Relaxed structures from a DFT study of CO adsorbed on fluorinated monoclinic HfO2(-111), with 18.3 F per nm²

They can include metastable forms and reference structures, such as a clean host or a free molecule. Learned potentials proposed many of the starting structures, and made any amorphous part.

A slab (CF48Hf36O49), relaxed in r2SCAN+rVV10 with the first 48 atoms held:
134
Lattice="11.8704 0 0 -4.9449 11.0328 0 0 0 28" pbc="T T F"
F 9.338 1.95 5.002
F 3.736 5.632 5
F -1.868 9.308 5
F 6.496 1.331 5.55
F 0.893 5.012 5.549
F 7.156 8.689 5.55
F 2.478 2.905 5.79
F 8.741 6.584 5.793
F 3.136 10.257 5.793
F -0.059 2.375 5.91
F 6.208 6.051 5.912
F 0.603 9.726 5.913
F 7.902 3.656 6.112
F 2.297 7.333 6.113
F -3.308 11.009 6.113
F 10.588 0.273 6.436
F 4.982 3.952 6.436
F -0.624 7.63 6.437
O 4.238 0.622 6.831
Hf 9.644 2.478 6.787
O -1.368 4.301 6.831
Hf 4.039 6.155 6.787
O 4.898 7.978 6.832
Hf -1.566 9.832 6.787
Hf 6.326 0.195 7.047
Hf 0.721 3.875 7.045
Hf 6.986 7.552 7.046
Hf 3.796 2.488 7.232
Hf -1.809 6.166 7.234
Hf 4.457 9.844 7.234
F 8.348 0.873 7.5
F 2.743 4.551 7.499
F -2.862 8.229 7.502
Hf 0.484 0.349 7.714
Hf 6.749 4.027 7.713
Hf 1.143 7.705 7.713
F 1.806 2.053 7.871
O 5.873 2.157 7.941
F 8.072 5.729 7.873
O 0.267 5.835 7.941
F 2.467 9.407 7.875
O 6.533 9.512 7.942
O -0.677 2.062 8.205
O 5.588 5.74 8.205
O -0.017 9.419 8.206
O 8.494 3.226 8.455
O 2.889 6.904 8.455
O -2.716 10.583 8.455
O 3.811 2.918 9.166
O -1.793 6.592 9.184
O 4.475 10.266 9.17
O 6.6 0.199 9.469
O 0.991 3.889 9.484
O 7.272 7.56 9.497
O 0.213 0.246 9.817
O 6.477 3.932 9.814
O 0.869 7.606 9.819
Hf 5.503 1.971 10.083
Hf -0.111 5.658 10.113
Hf 6.166 9.326 10.092
O 4.207 0.421 10.253
Hf -0.292 2.314 10.293
O -1.397 4.098 10.282
Hf 5.977 5.993 10.296
O 4.87 7.776 10.264
Hf 0.369 9.668 10.293
O 9.632 1.68 10.527
Hf 8.527 3.462 10.509
O 4.03 5.364 10.537
Hf 2.926 7.148 10.512
O -1.577 9.041 10.54
Hf -2.678 10.83 10.507
Hf 8.345 0.13 10.708
Hf 2.741 3.811 10.71
Hf -2.849 7.48 10.747
O 1.756 1.856 10.979
O 8.036 5.521 10.99
O 2.424 9.207 10.981
O 7.237 1.896 11.318
O 1.645 5.586 11.339
O -3.958 9.255 11.356
O 4.43 2.856 11.63
O 5.093 10.219 11.633
O -1.18 6.534 11.692
O -0.267 2.553 12.349
O 6.015 6.251 12.345
O 0.414 9.95 12.34
O 2.648 0.068 12.592
O 8.88 3.664 12.605
O 3.299 7.405 12.613
O 2.376 3.617 12.844
O 3.033 10.988 12.847
F 0.168 0.059 12.931
F 6.423 3.733 12.929
O -3.24 7.287 12.898
F 0.818 7.437 12.932
Hf 1.489 1.769 13.081
Hf 7.754 5.424 13.068
Hf 2.152 9.128 13.075
F 5.503 1.234 13.316
F -0.073 4.88 13.324
F 6.149 8.593 13.316
Hf 4.444 3.282 13.569
Hf 5.099 10.646 13.575
Hf 7.536 1.919 13.743
Hf 1.952 5.583 13.745
Hf -1.138 6.97 13.665
Hf -3.682 9.277 13.702
O 4.045 5.158 13.921
O -1.594 8.864 13.875
O 9.616 1.48 13.98
Hf -1.404 3.303 14.029
Hf 4.87 6.992 14.044
Hf -0.746 10.684 14.013
F -2.325 5.404 14.286
F 3.257 1.816 14.377
F 3.9 9.19 14.377
F 0.343 2.139 14.691
F 6.628 5.815 14.689
F 0.985 9.462 14.68
F 8.316 3.382 14.926
F 2.796 7.031 14.932
F -2.898 10.743 14.885
F 5.769 2.882 15.014
F 0.347 6.494 14.987
F 6.404 10.269 15.021
F 7.35 0.762 15.232
F 1.857 4.399 15.228
F 7.967 8.193 15.245
F 4.484 0.093 15.827
F -1.073 3.863 15.81
F 5.215 7.528 15.82
C -1.789 7.214 16.22
O -1.924 7.29 17.329

A slab (CF48Hf36O49), relaxed in r2SCAN+rVV10 with the first 48 atoms held:
134
Lattice="11.8704 0 0 -4.9449 11.0328 0 0 0 28" pbc="T T F"
F 9.338 1.95 5.002
F 3.736 5.632 5
F -1.868 9.308 5
F 6.496 1.331 5.55
F 0.893 5.012 5.549
F 7.156 8.689 5.55
F 2.478 2.905 5.79
F 8.741 6.584 5.793
F 3.136 10.257 5.793
F -0.059 2.375 5.91
F 6.208 6.051 5.912
F 0.603 9.726 5.913
F 7.902 3.656 6.112
F 2.297 7.333 6.113
F -3.308 11.009 6.113
F 10.588 0.273 6.436
F 4.982 3.952 6.436
F -0.624 7.63 6.437
O 4.238 0.622 6.831
Hf 9.644 2.478 6.787
O -1.368 4.301 6.831
Hf 4.039 6.155 6.787
O 4.898 7.978 6.832
Hf -1.566 9.832 6.787
Hf 6.326 0.195 7.047
Hf 0.721 3.875 7.045
Hf 6.986 7.552 7.046
Hf 3.796 2.488 7.232
Hf -1.809 6.166 7.234
Hf 4.457 9.844 7.234
F 8.348 0.873 7.5
F 2.743 4.551 7.499
F -2.862 8.229 7.502
Hf 0.484 0.349 7.714
Hf 6.749 4.027 7.713
Hf 1.143 7.705 7.713
F 1.806 2.053 7.871
O 5.873 2.157 7.941
F 8.072 5.729 7.873
O 0.267 5.835 7.941
F 2.467 9.407 7.875
O 6.533 9.512 7.942
O -0.677 2.062 8.205
O 5.588 5.74 8.205
O -0.017 9.419 8.206
O 8.494 3.226 8.455
O 2.889 6.904 8.455
O -2.716 10.583 8.455
O 3.812 2.914 9.183
O -1.791 6.588 9.169
O 4.472 10.274 9.168
O 6.596 0.211 9.485
O 1.007 3.883 9.496
O 7.26 7.554 9.47
O 0.212 0.254 9.815
O 6.475 3.929 9.819
O 0.873 7.602 9.816
Hf 5.495 1.98 10.113
Hf -0.099 5.649 10.092
Hf 6.163 9.326 10.084
O 4.208 0.42 10.282
Hf -0.288 2.315 10.296
O -1.395 4.098 10.264
Hf 5.975 5.99 10.292
O 4.867 7.776 10.252
Hf 0.368 9.67 10.294
O 9.635 1.687 10.537
Hf 8.531 3.471 10.513
O 4.029 5.364 10.54
Hf 2.927 7.152 10.506
O -1.578 9.036 10.526
Hf -2.683 10.817 10.51
Hf 8.346 0.133 10.71
Hf 2.756 3.802 10.746
Hf -2.866 7.485 10.708
O 1.771 1.844 10.99
O 8.029 5.529 10.981
O 2.416 9.211 10.979
O 7.25 1.908 11.339
O -3.973 9.252 11.319
O 1.647 5.578 11.355
O -1.173 6.542 11.633
O 5.091 10.211 11.631
O 4.425 2.857 11.691
O -0.25 2.574 12.345
O 6.02 6.273 12.339
O 0.393 9.908 12.35
O 8.905 3.727 12.613
O 3.308 7.423 12.592
O -2.33 11.02 12.605
O -3.232 7.31 12.847
O 3.036 10.972 12.844
F 0.158 0.056 12.929
O 2.365 3.609 12.897
F 6.423 3.759 12.931
F 0.828 7.414 12.931
Hf 1.488 1.747 13.069
Hf 7.757 5.45 13.075
Hf 2.148 9.123 13.082
F 5.532 1.203 13.323
F -0.116 4.916 13.316
F 6.163 8.589 13.316
Hf -1.167 6.969 13.575
Hf 5.104 10.637 13.57
Hf 7.557 1.906 13.745
Hf 4.467 3.293 13.664
Hf 1.924 5.599 13.699
Hf -3.674 9.275 13.742
O 9.65 1.481 13.92
O 4.011 5.187 13.872
Hf -1.396 3.314 14.044
Hf 4.859 7.007 14.012
O -1.595 8.836 13.979
Hf -0.744 10.659 14.03
F 3.28 1.727 14.288
F -2.366 5.512 14.377
F 3.918 9.17 14.377
F 0.363 2.138 14.689
F 6.589 5.784 14.68
F 1.003 9.494 14.691
F 8.401 3.354 14.932
F 2.706 7.065 14.884
F -2.894 10.737 14.927
F 5.953 2.815 14.986
F 0.136 6.594 15.023
F 6.429 10.237 15.015
F 7.462 0.721 15.228
F 1.703 4.517 15.244
F 8.01 8.117 15.231
F 4.533 0.186 15.811
F -1.051 3.85 15.82
F 5.142 7.445 15.827
C 3.824 3.549 16.218
O 3.696 3.631 17.327

A slab (CF48Hf36O49), relaxed in r2SCAN+rVV10 with the first 48 atoms held:
134
Lattice="11.8704 0 0 -4.9449 11.0328 0 0 0 28" pbc="T T F"
F 9.338 1.95 5.002
F 3.736 5.632 5
F -1.868 9.308 5
F 6.496 1.331 5.55
F 0.893 5.012 5.549
F 7.156 8.689 5.55
F 2.478 2.905 5.79
F 8.741 6.584 5.793
F 3.136 10.257 5.793
F -0.059 2.375 5.91
F 6.208 6.051 5.912
F 0.603 9.726 5.913
F 7.902 3.656 6.112
F 2.297 7.333 6.113
F -3.308 11.009 6.113
F 10.588 0.273 6.436
F 4.982 3.952 6.436
F -0.624 7.63 6.437
O 4.238 0.622 6.831
Hf 9.644 2.478 6.787
O -1.368 4.301 6.831
Hf 4.039 6.155 6.787
O 4.898 7.978 6.832
Hf -1.566 9.832 6.787
Hf 6.326 0.195 7.047
Hf 0.721 3.875 7.045
Hf 6.986 7.552 7.046
Hf 3.796 2.488 7.232
Hf -1.809 6.166 7.234
Hf 4.457 9.844 7.234
F 8.348 0.873 7.5
F 2.743 4.551 7.499
F -2.862 8.229 7.502
Hf 0.484 0.349 7.714
Hf 6.749 4.027 7.713
Hf 1.143 7.705 7.713
F 1.806 2.053 7.871
O 5.873 2.157 7.941
F 8.072 5.729 7.873
O 0.267 5.835 7.941
F 2.467 9.407 7.875
O 6.533 9.512 7.942
O -0.677 2.062 8.205
O 5.588 5.74 8.205
O -0.017 9.419 8.206
O 8.494 3.226 8.455
O 2.889 6.904 8.455
O -2.716 10.583 8.455
O 3.811 2.912 9.174
O -1.794 6.59 9.171
O 4.472 10.27 9.171
O 6.6 0.203 9.48
O 0.998 3.88 9.482
O 7.26 7.556 9.477
O 0.211 0.252 9.816
O 6.476 3.928 9.816
O 0.871 7.605 9.815
Hf 5.503 1.973 10.092
Hf -0.103 5.65 10.09
Hf 6.164 9.327 10.088
O 4.212 0.42 10.275
Hf -0.291 2.312 10.298
O -1.394 4.097 10.267
Hf 5.973 5.989 10.297
O 4.87 7.774 10.265
Hf 0.368 9.666 10.297
O 9.633 1.684 10.537
Hf 8.53 3.47 10.514
O 4.026 5.361 10.537
Hf 2.925 7.148 10.511
O -1.58 9.039 10.531
Hf -2.681 10.824 10.513
Hf 8.344 0.13 10.716
Hf 2.74 3.806 10.721
Hf -2.868 7.487 10.714
O 1.764 1.849 10.989
O 8.025 5.53 10.986
O 2.42 9.206 10.987
O 7.247 1.903 11.333
O 1.64 5.579 11.338
O -3.968 9.258 11.329
O -1.175 6.544 11.635
O 5.092 10.215 11.637
O 4.432 2.864 11.651
O -0.256 2.558 12.352
O 6.003 6.238 12.351
O 0.393 9.897 12.353
O 2.645 0.036 12.606
O 8.917 3.73 12.606
O 3.312 7.404 12.603
F 0.168 0.051 12.938
O 2.37 3.616 12.864
F 6.436 3.74 12.922
O -3.24 7.303 12.855
F 0.831 7.403 12.939
O 3.028 10.971 12.853
Hf 1.491 1.755 13.085
Hf 7.757 5.439 13.083
Hf 2.15 9.111 13.086
F 5.503 1.202 13.303
F -0.119 4.903 13.31
F 6.156 8.572 13.318
Hf 4.457 3.282 13.588
Hf -1.165 6.965 13.575
Hf 5.103 10.636 13.574
Hf 1.914 5.578 13.744
Hf 7.527 1.897 13.76
Hf -3.69 9.259 13.763
O 9.62 1.475 13.951
Hf -1.407 3.303 14.037
O 4.002 5.151 13.961
Hf 4.853 6.977 14.033
O -1.604 8.833 13.975
Hf -0.749 10.655 14.033
F 3.264 1.808 14.359
F -2.36 5.51 14.38
F 3.911 9.177 14.379
F 0.342 2.121 14.693
F 6.599 5.791 14.69
F 0.998 9.482 14.692
F 8.344 3.376 14.911
F 2.706 7.06 14.902
F -2.896 10.747 14.912
F 5.853 2.831 14.977
F 0.152 6.561 15.017
F 6.434 10.222 15.014
F 7.392 0.733 15.246
F 1.694 4.449 15.238
F 8.013 8.11 15.253
F 4.517 0.165 15.816
F -1.086 3.83 15.82
F 5.165 7.491 15.821
O 3.826 3.432 16.647
C 3.641 3.124 17.717
